Relaxed surfaces of BaNiAs2O7 (P21/c)

Miller indices refer to the conventional cell with roughly a = 5.6 Å, b = 8.6 Å, c = 14.4 Å, beta = 113.0°. A slab's termination, or an adsorbate's site, needn't be the most stable one. Unless it was free, the lattice is the bulk crystal's, which may come from another functional.

A (011) slab (16 As, 8 Ba, 8 Ni and 56 O atoms), relaxed in r2SCAN+U:
88
Lattice="5.5724 0 0 0.0146 15.8712 0 0 0 31.2018" pbc="T T F"
O 1.582 14.266 8.314
Ba 4.052 15.187 8.367
O 0.963 6.234 8.754
Ni 4.855 6.659 9.335
O 0.057 1.096 9.367
O 3.631 5.308 9.413
O 5.039 12.946 9.384
As 1.034 13.519 9.707
As 1.955 5.343 9.798
O 3.638 7.893 9.826
O 2.797 0.744 10.048
O 1.493 3.772 9.968
As 1.196 0.651 10.508
Ni 3.919 11.703 10.538
O 2.071 12.485 10.472
O 5.291 10.058 10.718
Ba 4.281 2.93 10.941
O 0.799 14.837 10.876
As 4.011 9.017 11.027
O 2.759 10.1 11.206
O 1.803 6.122 11.385
O 0.885 1.48 11.93
O 4.648 12.614 12.1
O 4.252 8.099 12.508
O 5.38 4.655 12.726
O 2.449 3.798 12.801
As 1.399 5.117 12.782
Ba 1.152 11.074 12.975
O 4.291 15.098 13.138
As 4.116 13.389 13.476
Ni 1.734 2.067 13.65
O 3.77 1.779 13.725
O 2.554 13.096 13.938
O 1.839 6.054 14.089
As 3.816 8.68 14.134
O 4.444 10.241 14.193
O 2.15 8.77 14.313
As 4.557 0.45 14.375
O 0.65 0.59 14.568
O 5.2 12.954 14.687
Ba 4.032 4.521 15.061
O 4.604 7.555 15.084
Ni 1.058 7.363 15.345
O 1.667 3.087 15.423
O 3.896 15.684 15.78
Ni 4.508 11.405 15.863
O 0.961 11.214 16.12
Ba 1.532 14.252 16.142
O 0.366 5.813 16.517
O 4.898 2.311 16.636
As 0.991 2.448 16.827
O 3.414 9.999 16.894
O 1.12 8.529 17.013
As 1.748 10.088 17.071
O 3.728 12.716 17.116
O 3.012 5.675 17.267
O 1.777 1.118 17.475
Ni 3.814 0.833 17.554
As 1.45 5.379 17.729
O 1.278 3.669 18.066
Ba 4.416 7.695 18.232
As 4.165 13.654 18.424
O 3.114 14.971 18.4
O 0.185 14.116 18.48
O 1.311 10.668 18.699
O 0.919 6.153 19.107
O 4.663 1.418 19.274
O 3.76 12.649 19.821
O 2.806 8.666 20.001
As 1.553 9.749 20.18
O 4.766 3.933 20.324
Ba 1.28 15.847 20.259
O 0.273 8.708 20.49
As 4.352 2.249 20.694
O 3.5 6.288 20.733
Ni 1.65 7.063 20.669
O 2.751 2.159 21.154
O 4.067 14.997 21.241
O 1.925 10.872 21.383
As 3.609 13.425 21.41
As 4.534 5.248 21.495
O 5.49 1.805 21.837
O 0.529 5.819 21.821
O 1.933 13.457 21.793
Ni 0.709 12.107 21.87
O 4.602 12.536 22.452
Ba 1.514 3.581 22.84
O 3.982 4.502 22.886

A (011) slab with CO added as an adsorbate (16 As, 8 Ba, 1 C, 8 Ni and 57 O atoms), relaxed in r2SCAN+U with the first 23 atoms held:
90
Lattice="5.5724 0 0 0.0146 15.8712 0 0 0 31.2018" pbc="T T F"
O 1.539 14.258 7.041
Ba 4.002 15.17 7.051
O 0.864 6.233 7.479
Ni 4.612 6.481 7.748
O 3.37 5.067 8.047
O 5.562 0.969 8.166
O 4.995 12.997 8.152
As 1.021 13.499 8.441
As 1.736 5.213 8.499
O 3.835 7.934 8.567
O 2.759 0.764 8.721
O 1.079 3.721 8.695
O 2.03 12.38 9.117
As 1.191 0.595 9.264
Ni 3.911 11.716 9.298
O 5.349 10.137 9.487
Ba 4.249 2.854 9.729
O 0.941 14.768 9.678
As 4.11 9.045 9.776
O 2.82 10.082 9.979
O 1.737 6.041 10.065
O 0.901 1.427 10.688
O 4.649 12.618 10.86
O 4.337 8.12 11.258
O 2.404 3.774 11.522
O 5.337 4.639 11.485
As 1.357 5.096 11.507
Ba 1.167 11.066 11.716
O 4.3 15.1 11.89
As 4.119 13.391 12.236
Ni 1.73 2.049 12.4
O 3.773 1.775 12.474
O 2.55 13.104 12.681
O 1.827 6.059 12.785
As 3.838 8.685 12.873
O 2.17 8.761 13.033
O 4.457 10.247 12.963
As 4.559 0.448 13.131
O 0.65 0.584 13.334
O 5.189 12.964 13.461
Ba 4.01 4.535 13.799
O 4.606 7.551 13.83
Ni 1.059 7.359 14.064
O 1.677 3.081 14.164
O 3.886 15.685 14.531
Ni 4.507 11.407 14.634
O 0.96 11.214 14.867
Ba 1.553 14.232 14.897
O 0.377 5.802 15.238
O 4.898 2.31 15.357
As 0.988 2.446 15.563
O 1.108 8.519 15.734
O 3.397 10.003 15.663
As 1.729 10.08 15.824
O 3.737 12.707 15.915
O 3.016 5.657 16.02
O 1.773 1.118 16.219
Ni 3.816 0.846 16.292
As 1.447 5.373 16.463
O 1.262 3.663 16.806
Ba 4.401 7.697 16.983
As 4.206 13.672 17.191
O 0.226 14.131 17.212
O 3.159 14.994 17.177
O 1.231 10.644 17.439
O 0.92 6.147 17.839
O 4.645 1.472 18.001
O 3.828 12.73 18.635
O 2.749 8.681 18.715
As 1.459 9.718 18.92
Ba 1.293 0.043 18.971
O 4.618 4.006 19.013
O 0.22 8.627 19.211
As 4.346 2.309 19.419
Ni 1.658 7.047 19.404
O 3.536 6.389 19.613
O 2.777 2.141 19.958
O 4.485 15.048 20.022
O 1.733 10.831 20.127
As 3.828 13.554 20.204
As 4.554 5.262 20.265
O 5.539 1.927 20.528
O 0.578 5.765 20.548
O 2.194 13.697 20.656
Ni 0.955 12.28 20.953
O 4.701 12.528 21.217
Ba 1.568 3.584 21.677
O 4.052 4.485 21.662
O 3.623 1.747 23.228
C 4.718 2.022 23.23

A (011) slab with CO added as an adsorbate (16 As, 8 Ba, 1 C, 8 Ni and 57 O atoms), relaxed in r2SCAN+U with the first 23 atoms held:
90
Lattice="5.5724 0 0 0.0146 15.8712 0 0 0 31.2018" pbc="T T F"
O 1.539 14.258 7.041
Ba 4.002 15.17 7.051
O 0.864 6.233 7.479
Ni 4.612 6.481 7.748
O 3.37 5.067 8.047
O 5.562 0.969 8.166
O 4.995 12.997 8.152
As 1.021 13.499 8.441
As 1.736 5.213 8.499
O 3.835 7.934 8.567
O 2.759 0.764 8.721
O 1.079 3.721 8.695
O 2.03 12.38 9.117
As 1.191 0.595 9.264
Ni 3.911 11.716 9.298
O 5.349 10.137 9.487
Ba 4.249 2.854 9.729
O 0.941 14.768 9.678
As 4.11 9.045 9.776
O 2.82 10.082 9.979
O 1.737 6.041 10.065
O 0.901 1.427 10.688
O 4.649 12.618 10.86
O 4.337 8.118 11.256
O 2.403 3.771 11.522
O 5.337 4.637 11.488
As 1.357 5.094 11.507
Ba 1.168 11.067 11.715
O 4.297 15.105 11.893
As 4.118 13.394 12.233
Ni 1.729 2.049 12.404
O 3.772 1.777 12.484
O 2.55 13.108 12.677
O 1.83 6.055 12.784
As 3.836 8.686 12.868
O 2.168 8.759 13.026
O 4.451 10.25 12.953
As 4.558 0.448 13.138
O 0.649 0.585 13.34
O 5.188 12.97 13.459
Ba 4.008 4.533 13.804
O 4.605 7.554 13.829
Ni 1.058 7.356 14.056
O 1.674 3.08 14.169
O 3.886 15.686 14.539
Ni 4.507 11.41 14.624
O 0.962 11.206 14.834
Ba 1.558 14.229 14.899
O 0.375 5.802 15.235
O 4.9 2.308 15.375
As 0.991 2.449 15.572
O 3.398 10.005 15.647
O 1.114 8.514 15.72
As 1.728 10.078 15.8
O 3.745 12.707 15.913
O 3.012 5.669 16.026
O 1.778 1.123 16.232
Ni 3.818 0.84 16.307
As 1.442 5.381 16.465
O 1.265 3.671 16.812
Ba 4.402 7.713 16.971
As 4.212 13.666 17.195
O 0.227 14.144 17.204
O 3.157 14.984 17.191
O 1.217 10.649 17.404
O 0.902 6.154 17.838
O 4.641 1.47 18.022
O 3.874 12.702 18.634
O 2.737 8.69 18.683
As 1.47 9.756 18.903
Ba 1.28 0.038 18.973
O 4.642 4.002 19.039
O 0.223 8.678 19.231
As 4.348 2.304 19.444
Ni 1.638 7.08 19.388
O 3.512 6.389 19.565
O 2.772 2.15 19.969
O 4.455 15.011 20.028
O 1.811 10.905 20.052
As 3.764 13.529 20.202
As 4.53 5.287 20.258
O 5.532 1.916 20.556
O 0.548 5.811 20.551
O 2.112 13.688 20.565
Ni 0.861 12.264 20.98
O 4.558 12.512 21.29
Ba 1.54 3.622 21.618
O 4.009 4.535 21.661
C 1.585 11.673 22.721
O 2.09 11.278 23.643

A (011) slab with H2O added as an adsorbate (16 As, 8 Ba, 2 H, 8 Ni and 57 O atoms), relaxed in r2SCAN+U with the first 23 atoms held:
91
Lattice="5.5724 0 0 0.0146 15.8712 0 0 0 31.2018" pbc="T T F"
O 1.539 14.258 7.041
Ba 4.002 15.17 7.051
O 0.864 6.233 7.479
Ni 4.612 6.481 7.748
O 3.37 5.067 8.047
O 5.562 0.969 8.166
O 4.995 12.997 8.152
As 1.021 13.499 8.441
As 1.736 5.213 8.499
O 3.835 7.934 8.567
O 2.759 0.764 8.721
O 1.079 3.721 8.695
O 2.03 12.38 9.117
As 1.191 0.595 9.264
Ni 3.911 11.716 9.298
O 5.349 10.137 9.487
Ba 4.249 2.854 9.729
O 0.941 14.768 9.678
As 4.11 9.045 9.776
O 2.82 10.082 9.979
O 1.737 6.041 10.065
O 0.901 1.427 10.688
O 4.649 12.618 10.86
O 4.337 8.122 11.258
O 2.404 3.774 11.522
O 5.336 4.639 11.484
As 1.356 5.097 11.507
Ba 1.166 11.063 11.716
O 4.301 15.099 11.889
As 4.117 13.39 12.236
Ni 1.73 2.05 12.399
O 3.772 1.775 12.47
O 2.547 13.105 12.677
O 1.825 6.06 12.785
As 3.837 8.685 12.874
O 2.169 8.762 13.033
O 4.456 10.247 12.967
As 4.558 0.448 13.128
O 0.648 0.584 13.334
O 5.183 12.963 13.465
Ba 4.011 4.542 13.797
O 4.606 7.549 13.829
Ni 1.058 7.36 14.066
O 1.679 3.083 14.161
O 3.882 15.687 14.528
Ni 4.505 11.405 14.64
O 0.959 11.217 14.872
Ba 1.553 14.229 14.894
O 0.38 5.804 15.24
O 4.895 2.316 15.352
As 0.985 2.453 15.559
O 1.104 8.52 15.735
O 3.395 10.003 15.669
As 1.726 10.08 15.829
O 3.738 12.705 15.926
O 3.02 5.658 16.016
O 1.766 1.122 16.217
Ni 3.809 0.853 16.284
As 1.452 5.377 16.464
O 1.261 3.666 16.805
Ba 4.402 7.694 17
As 4.208 13.68 17.193
O 0.226 14.145 17.21
O 3.159 15.001 17.176
O 1.225 10.643 17.443
O 0.934 6.156 17.839
O 4.615 1.485 17.996
O 2.751 8.689 18.723
O 3.839 12.754 18.65
Ba 1.291 0.076 18.94
As 1.456 9.719 18.926
O 4.589 4.021 19.003
O 0.223 8.626 19.223
As 4.315 2.331 19.409
Ni 1.671 7.04 19.416
O 3.561 6.415 19.617
O 2.757 2.153 19.97
O 4.5 15.077 20.041
O 1.727 10.843 20.125
As 3.837 13.584 20.215
As 4.558 5.268 20.271
O 5.524 1.943 20.503
O 0.591 5.746 20.545
O 2.2 13.725 20.661
Ni 0.963 12.299 20.946
O 4.713 12.565 21.233
O 4.046 4.498 21.664
Ba 1.583 3.585 21.769
H 5.466 1.332 22.149
O 0.297 1.411 23.045
H 0.478 0.512 23.331

A (011) slab with H2O added as an adsorbate (16 As, 8 Ba, 2 H, 8 Ni and 57 O atoms), relaxed in r2SCAN+U with the first 23 atoms held:
91
Lattice="5.5724 0 0 0.0146 15.8712 0 0 0 31.2018" pbc="T T F"
O 1.539 14.258 7.041
Ba 4.002 15.17 7.051
O 0.864 6.233 7.479
Ni 4.612 6.481 7.748
O 3.37 5.067 8.047
O 5.562 0.969 8.166
O 4.995 12.997 8.152
As 1.021 13.499 8.441
As 1.736 5.213 8.499
O 3.835 7.934 8.567
O 2.759 0.764 8.721
O 1.079 3.721 8.695
O 2.03 12.38 9.117
As 1.191 0.595 9.264
Ni 3.911 11.716 9.298
O 5.349 10.137 9.487
Ba 4.249 2.854 9.729
O 0.941 14.768 9.678
As 4.11 9.045 9.776
O 2.82 10.082 9.979
O 1.737 6.041 10.065
O 0.901 1.427 10.688
O 4.649 12.618 10.86
O 4.334 8.121 11.259
O 2.403 3.773 11.521
O 5.335 4.638 11.485
As 1.356 5.095 11.507
Ba 1.164 11.063 11.716
O 4.298 15.102 11.892
As 4.117 13.391 12.234
Ni 1.733 2.047 12.4
O 3.775 1.775 12.479
O 2.547 13.103 12.673
O 1.824 6.057 12.785
As 3.83 8.687 12.872
O 2.161 8.759 13.031
O 4.445 10.251 12.962
As 4.562 0.447 13.134
O 0.654 0.581 13.334
O 5.181 12.968 13.466
Ba 4.005 4.534 13.799
O 4.598 7.554 13.831
Ni 1.05 7.357 14.062
O 1.679 3.08 14.164
O 3.891 15.684 14.535
Ni 4.501 11.408 14.635
O 0.954 11.211 14.847
Ba 1.57 14.228 14.893
O 0.363 5.801 15.232
O 4.904 2.304 15.358
As 0.993 2.445 15.563
O 1.093 8.518 15.732
O 3.381 10.006 15.663
As 1.712 10.08 15.817
O 3.753 12.697 15.941
O 3 5.665 16.016
O 1.785 1.122 16.222
Ni 3.826 0.845 16.299
As 1.431 5.376 16.459
O 1.256 3.665 16.805
Ba 4.37 7.709 16.982
As 4.24 13.678 17.197
O 0.249 14.168 17.184
O 3.179 14.991 17.195
O 1.192 10.658 17.42
O 0.897 6.147 17.834
O 4.631 1.494 18.012
O 2.7 8.708 18.714
O 3.932 12.744 18.667
As 1.398 9.739 18.91
Ba 1.326 0.075 18.955
O 4.581 4.033 19.021
O 0.173 8.626 19.189
As 4.359 2.327 19.437
Ni 1.632 7.067 19.385
O 3.519 6.426 19.617
O 2.805 2.141 20.012
O 4.596 15.076 20.027
O 1.643 10.833 20.129
As 3.895 13.607 20.212
As 4.53 5.292 20.268
O 0.011 1.976 20.516
O 0.559 5.789 20.546
O 2.256 13.758 20.616
Ni 1.082 12.311 21.196
O 4.721 12.589 21.295
Ba 1.563 3.623 21.66
O 4.025 4.532 21.673
H 2.553 10.685 22.037
H 3.362 11.959 22.23
O 2.5 11.545 22.482

A (011) slab (16 As, 8 Ba, 8 Ni and 56 O atoms), relaxed in r2SCAN+U with the first 23 atoms held:
88
Lattice="5.5724 0 0 0.0146 15.8712 0 0 0 31.2018" pbc="T T F"
O 1.539 14.258 7.041
Ba 4.002 15.17 7.051
O 0.864 6.233 7.479
Ni 4.612 6.481 7.748
O 3.37 5.067 8.047
O 5.562 0.969 8.166
O 4.995 12.997 8.152
As 1.021 13.499 8.441
As 1.736 5.213 8.499
O 3.835 7.934 8.567
O 2.759 0.764 8.721
O 1.079 3.721 8.695
O 2.03 12.38 9.117
As 1.191 0.595 9.264
Ni 3.911 11.716 9.298
O 5.349 10.137 9.487
Ba 4.249 2.854 9.729
O 0.941 14.768 9.678
As 4.11 9.045 9.776
O 2.82 10.082 9.979
O 1.737 6.041 10.065
O 0.901 1.427 10.688
O 4.649 12.618 10.86
O 4.336 8.12 11.258
O 2.403 3.773 11.522
O 5.336 4.639 11.485
As 1.357 5.096 11.507
Ba 1.167 11.066 11.716
O 4.3 15.101 11.891
As 4.118 13.391 12.235
Ni 1.73 2.05 12.4
O 3.772 1.776 12.477
O 2.549 13.106 12.678
O 1.827 6.058 12.785
As 3.837 8.685 12.873
O 2.169 8.761 13.035
O 4.454 10.248 12.962
As 4.559 0.448 13.132
O 0.65 0.585 13.335
O 5.187 12.964 13.461
Ba 4.01 4.534 13.799
O 4.606 7.552 13.831
Ni 1.058 7.358 14.064
O 1.675 3.082 14.164
O 3.888 15.685 14.532
Ni 4.506 11.408 14.634
O 0.959 11.212 14.863
Ba 1.555 14.231 14.897
O 0.376 5.8 15.237
O 4.898 2.309 15.36
As 0.988 2.448 15.564
O 1.108 8.517 15.735
O 3.395 10.004 15.665
As 1.726 10.08 15.823
O 3.738 12.707 15.915
O 3.015 5.658 16.018
O 1.775 1.12 16.22
Ni 3.818 0.845 16.295
As 1.446 5.373 16.462
O 1.262 3.664 16.808
Ba 4.396 7.699 16.981
As 4.209 13.671 17.191
O 0.229 14.13 17.211
O 3.161 14.993 17.176
O 1.22 10.648 17.435
O 0.919 6.149 17.837
O 4.646 1.471 18.007
O 3.834 12.728 18.636
O 2.743 8.69 18.711
As 1.451 9.724 18.916
Ba 1.299 0.045 18.965
O 4.607 4.005 19.013
O 0.216 8.63 19.212
As 4.356 2.304 19.429
Ni 1.656 7.054 19.398
O 3.537 6.399 19.59
O 2.791 2.13 19.978
O 4.483 15.052 19.995
O 1.726 10.839 20.123
As 3.83 13.561 20.199
As 4.543 5.27 20.254
O 5.563 1.938 20.525
O 0.572 5.765 20.539
O 2.195 13.705 20.651
Ni 0.954 12.292 20.949
O 4.703 12.547 21.224
Ba 1.565 3.6 21.646
O 4.028 4.511 21.655
